Relaxed crystal structures

Nb2OTe2 (P4/mmm), relaxed in r2SCAN+rVV10:
{"group": "P4/mmm", "cell": {"a": 4.162, "c": 8.198}, "sites": [["Nb", "2e", 0, 0.5, 0.5], ["O", "1b", 0, 0, 0.5], ["Te", "2h", 0.5, 0.5, 0.2519]]}

Nb2OTe2 (I4/mmm), relaxed in r2SCAN+rVV10:
{"group": "I4/mmm", "cell": {"a": 4.169, "c": 13.499}, "sites": [["Nb", "4c", 0, 0.5, 0], ["O", "2a", 0, 0, 0], ["Te", "4e", 0.5, 0.5, 0.1501]]}

Nb2OTe2 (P2/m), relaxed in r2SCAN+rVV10:
{"group": "P2/m", "cell": {"a": 6.119, "b": 11.555, "c": 25.76, "beta": 93.59}, "sites": [["Nb", "1a", 0, 0, 0], ["Nb", "1b", 0, 0.5, 0], ["Nb", "2j", 0.5, 0.2501, 0], ["O", "4o", 0.2501, 0.125, 0.0001], ["O", "4o", 0.2499, 0.375, -0.0001], ["Nb", "4o", 0.2709, 0.125, 0.0804], ["Nb", "4o", 0.2717, 0.3749, 0.0803], ["Nb", "4o", 0.7709, 0.125, 0.0802], ["Nb", "4o", 0.7715, 0.375, 0.0804], ["O", "2m", 0.5209, 0, 0.0801], ["O", "2n", 0.5214, 0.5, 0.0801], ["O", "4o", 0.0212, 0.25, 0.0801], ["Te", "2m", 0.0391, 0, 0.1603], ["Te", "2n", 0.0454, 0.5, 0.1602], ["Te", "4o", 0.5431, 0.2503, 0.1603], ["Te", "2m", 0.3392, 0, 0.2948], ["Te", "4o", 0.288, 0.3348, 0.2903], ["Te", "2n", 0.777, 0.5, 0.2893], ["Te", "4o", 0.8182, 0.1656, 0.2947], ["Nb", "2m", 1.0414, 0, 0.3663], ["Nb", "4o", 0.9621, 0.3484, 0.3624], ["Nb", "2n", 0.4452, 0.5, 0.3625], ["Nb", "4o", 0.5, 0.1904, 0.3637], ["Te", "2m", 0.6695, 0, 0.426], ["Te", "4o", 0.6554, 0.3418, 0.437], ["Te", "2n", 0.1465, 0.5, 0.4371], ["Te", "4o", 0.1661, 0.1741, 0.4333]]}

Nb2OTe2 (P21/m), relaxed in r2SCAN+rVV10:
{"group": "P2_1/m", "cell": {"a": 10.613, "b": 3.714, "c": 27.831, "beta": 98.85}, "sites": [["Nb", "2e", 0.8625, 0.25, -0.018], ["O", "2e", 0.7624, 0.25, 0.0369], ["O", "2e", 0.9196, 0.75, -0.0186], ["Nb", "2e", 0.3858, 0.75, 0.0216], ["O", "2e", 0.276, 0.75, 0.0727], ["O", "2e", 0.4349, 0.25, 0.0175], ["Nb", "2e", 0.2729, 0.75, 0.1548], ["Nb", "2e", 0.4832, 0.25, 0.1714], ["O", "2e", 0.3037, 0.25, 0.1314], ["Te", "2e", 0.4477, 0.75, 0.2415], ["Nb", "2e", 0.802, 0.25, 0.1208], ["Nb", "2e", 0.9279, 0.75, 0.1983], ["Te", "2e", 0.9871, 0.75, 0.1054], ["Te", "2e", 0.7495, 0.25, 0.2166], ["Te", "2e", 0.586, 0.75, 0.1062], ["Te", "2e", 0.1422, 0.25, 0.2182], ["Nb", "2e", 0.1326, 0.25, 0.365], ["Nb", "2e", 0.2329, 0.75, 0.2983], ["Te", "2e", 0.9768, 0.75, 0.3092], ["Te", "2e", 0.3887, 0.25, 0.3532], ["Nb", "2e", 0.89, 0.75, 0.496], ["Te", "2e", 0.9179, 0.25, 0.4235], ["Nb", "2e", 0.4389, 0.25, 0.462], ["Te", "2e", 0.6224, 0.75, 0.4444], ["Te", "2e", 0.2267, 0.75, 0.4435]]}

Nb2OTe2 (P21/m), relaxed in r2SCAN+rVV10:
{"group": "P2_1/m", "cell": {"a": 10.605, "b": 3.659, "c": 40.289, "beta": 91.72}, "sites": [["Nb", "2e", 0.0929, 0.25, 0.0293], ["O", "2e", 0.0265, 0.75, 0.0222], ["Nb", "2e", 0.8279, 0.75, 0.0486], ["O", "2e", 0.8909, 0.25, 0.0446], ["O", "2e", 0.7557, 0.75, -0.0037], ["Nb", "2e", 0.601, 0.75, 0.0249], ["O", "2e", 0.5283, 0.25, 0.0228], ["O", "2e", 0.6621, 0.75, 0.0703], ["O", "2e", 0.1476, 0.25, 0.0711], ["Nb", "2e", 0.6184, 0.75, 0.1484], ["Nb", "2e", 0.8185, 0.25, 0.1582], ["O", "2e", 0.6583, 0.25, 0.1278], ["Te", "2e", 0.7677, 0.75, 0.2068], ["Nb", "2e", 0.1661, 0.25, 0.1242], ["Nb", "2e", 0.2634, 0.75, 0.1756], ["Te", "2e", 0.3605, 0.75, 0.1115], ["Te", "2e", 0.0754, 0.25, 0.1887], ["Te", "2e", 0.9438, 0.75, 0.1131], ["Te", "2e", 0.4703, 0.25, 0.1903], ["Nb", "2e", 0.4128, 0.25, 0.2911], ["Nb", "2e", 0.5354, 0.75, 0.2457], ["Te", "2e", 0.2749, 0.75, 0.2522], ["Te", "2e", 0.6732, 0.25, 0.284], ["Nb", "2e", 0.1266, 0.75, 0.3814], ["Te", "2e", 0.1796, 0.25, 0.3313], ["Nb", "2e", 0.6859, 0.25, 0.3585], ["Te", "2e", 0.8768, 0.75, 0.3467], ["Te", "2e", 0.4805, 0.75, 0.3452], ["Nb", "2e", 0.3445, 0.25, 0.3866], ["Te", "2e", 0.2915, 0.75, 0.4365], ["Nb", "2e", 0.7847, 0.75, 0.4107], ["Te", "2e", 0.5934, 0.25, 0.4224], ["Te", "2e", -0.0093, 0.25, 0.423], ["Nb", "2e", 0.0594, 0.75, 0.4765], ["Te", "2e", 0.8002, 0.75, 0.4854]]}

Nb2OTe2 (P-1), relaxed in r2SCAN+rVV10:
{"group": "P-1", "cell": {"a": 6.113, "b": 11.555, "c": 25.754, "alpha": 86.06, "beta": 93.43, "gamma": 89.98}, "sites": [["Nb", "1a", 0, 0, 0], ["Nb", "1c", 0, 0.5, 0], ["Nb", "2i", 0.5001, 0.2501, 0], ["O", "2i", 0.25, 0.1251, 0.0001], ["O", "2i", 0.25, 0.375, 0], ["O", "2i", 0.25, 0.625, -0.0001], ["O", "2i", 0.2499, 0.875, -0.0001], ["Nb", "2i", 0.2615, 0.1139, 0.0805], ["Nb", "2i", 0.2786, 0.3639, 0.0805], ["Nb", "2i", 0.2621, 0.6139, 0.0806], ["Nb", "2i", 0.279, 0.8638, 0.0805], ["Nb", "2i", 0.7783, 0.1139, 0.0806], ["Nb", "2i", 0.7617, 0.3639, 0.0808], ["Nb", "2i", 0.7796, 0.6136, 0.0806], ["Nb", "2i", 0.7619, 0.864, 0.0804], ["O", "2i", 0.52, 0.9921, 0.0799], ["O", "2i", 0.5202, 0.4922, 0.0801], ["O", "2i", 0.0198, 0.2421, 0.08], ["O", "2i", 0.0204, 0.7421, 0.08], ["Te", "2i", 0.0402, 0.9733, 0.1604], ["Te", "2i", 0.0426, 0.4735, 0.1609], ["Te", "2i", 0.5377, 0.2237, 0.1608], ["Te", "2i", 0.5433, 0.724, 0.1605], ["Te", "2i", 0.3237, 0.0305, 0.2929], ["Te", "2i", 0.3235, 0.3634, 0.3028], ["Te", "2i", 0.2813, 0.7066, 0.2913], ["Te", "2i", 0.784, 0.5434, 0.2908], ["Te", "2i", 0.8472, 0.1993, 0.2951], ["Te", "2i", 0.7966, 0.8677, 0.2922], ["Nb", "2i", 0.012, -0.0005, 0.3654], ["Nb", "2i", 0.9765, 0.3914, 0.3652], ["Nb", "2i", 0.9508, 0.6941, 0.3658], ["Nb", "2i", 0.463, 0.552, 0.3659], ["Nb", "2i", 0.5473, 0.165, 0.3651], ["Nb", "2i", 0.474, 0.8462, 0.3661], ["Te", "2i", 0.6796, 0.0004, 0.4389], ["Te", "2i", 0.6526, 0.3488, 0.4308], ["Te", "2i", 0.654, 0.6809, 0.4421], ["Te", "2i", 0.1536, 0.5221, 0.4397], ["Te", "2i", 0.1697, 0.1851, 0.4232], ["Te", "2i", 0.1625, 0.8387, 0.4407]]}

Nb2OTe2 (C2/m), relaxed in r2SCAN+rVV10:
{"group": "C2/m", "cell": {"a": 85.262, "b": 3.73, "c": 10.385, "beta": 95.63}, "sites": [["O", "2a", 0, 0, 0], ["Nb", "4i", 0.0181, 0, 0.1375], ["Nb", "4i", 0.0235, 0, 0.8259], ["O", "4i", 0.0324, 0, 0.0097], ["O", "4i", 0.5154, 0, 0.1858], ["O", "4i", 0.5175, 0, 0.8219], ["Nb", "4i", 0.5006, 0, 0.3697], ["O", "4i", -0.0014, 0, 0.2697], ["O", "4i", 0.0321, 0, 0.3103], ["O", "4i", 0.0333, 0, 0.6812], ["Nb", "4i", 0.026, 0, 0.4756], ["O", "4i", 0.5196, 0, 0.5249], ["Nb", "4i", 0.5839, 0, 0.4812], ["Nb", "4i", 0.0853, 0, 0.7194], ["Te", "4i", 0.0614, 0, 0.5236], ["Te", "4i", 0.6086, 0, 0.6754], ["Nb", "4i", 0.075, 0, 0.0358], ["Nb", "4i", 0.5986, 0, 0.1583], ["Te", "4i", 0.5668, 0, 0.2154], ["Te", "4i", 0.1054, 0, 0.9707], ["Te", "4i", 0.5645, 0, 0.8381], ["Te", "4i", 0.1041, 0, 0.3676], ["Nb", "4i", 0.1514, 0, 0.3552], ["Nb", "4i", 0.6292, 0, 0.461], ["Te", "4i", 0.634, 0, 0.2001], ["Te", "4i", 0.1466, 0, 0.6165], ["Nb", "4i", 0.694, 0, 0.0938], ["Nb", "4i", 0.1965, 0, 0.3172], ["Te", "4i", 0.1705, 0, 0.1317], ["Te", "4i", 0.72, 0, 0.2794], ["Nb", "4i", 0.1825, 0, 0.6467], ["Nb", "4i", 0.7075, 0, 0.7644], ["Te", "4i", 0.6768, 0, 0.8344], ["Te", "4i", 0.2132, 0, 0.5771], ["Te", "4i", 0.6765, 0, 0.4387], ["Te", "4i", 0.2138, 0, 0.9721], ["Nb", "4i", 0.739, 0, 0.0548], ["Te", "4i", 0.7433, 0, 0.7927]]}

Nb2OTe2 (P21/m), relaxed in r2SCAN+rVV10:
{"group": "P2_1/m", "cell": {"a": 7.272, "b": 11.957, "c": 15.569, "beta": 91.39}, "sites": [["Nb", "2e", 0.079, 0.25, 0.3659], ["Nb", "2e", 0.3761, 0.25, 0.16], ["Nb", "2e", 0.6413, 0.25, 0.372], ["Nb", "2e", 0.9131, 0.25, 0.1567], ["Nb", "4f", 0.0931, 0.1069, 0.0082], ["Nb", "4f", 0.1295, 0.6004, 0.5196], ["Nb", "4f", 0.3124, 0.6287, 0.9836], ["Nb", "4f", 0.3784, 0.1006, 0.4818], ["O", "2e", 0.1302, 0.25, 0.0816], ["O", "2e", 0.1596, 0.25, 0.2348], ["O", "2e", 0.3619, 0.25, 0.402], ["O", "2e", 0.5107, 0.25, 0.2577], ["O", "2e", 0.6451, 0.25, 0.1119], ["O", "2e", 0.8516, 0.25, 0.2872], ["Te", "2e", 0.1235, 0.25, 0.569], ["Te", "2e", 0.385, 0.25, 0.9248], ["Te", "2e", 0.6319, 0.25, 0.5709], ["Te", "2e", 0.8786, 0.25, 0.8923], ["Te", "4f", 0.1092, 0.5121, 0.8548], ["Te", "4f", 0.1198, 0.0121, 0.3613], ["Te", "4f", 0.3818, 0.5087, 0.6392], ["Te", "4f", 0.3894, 0.0215, 0.1214]]}
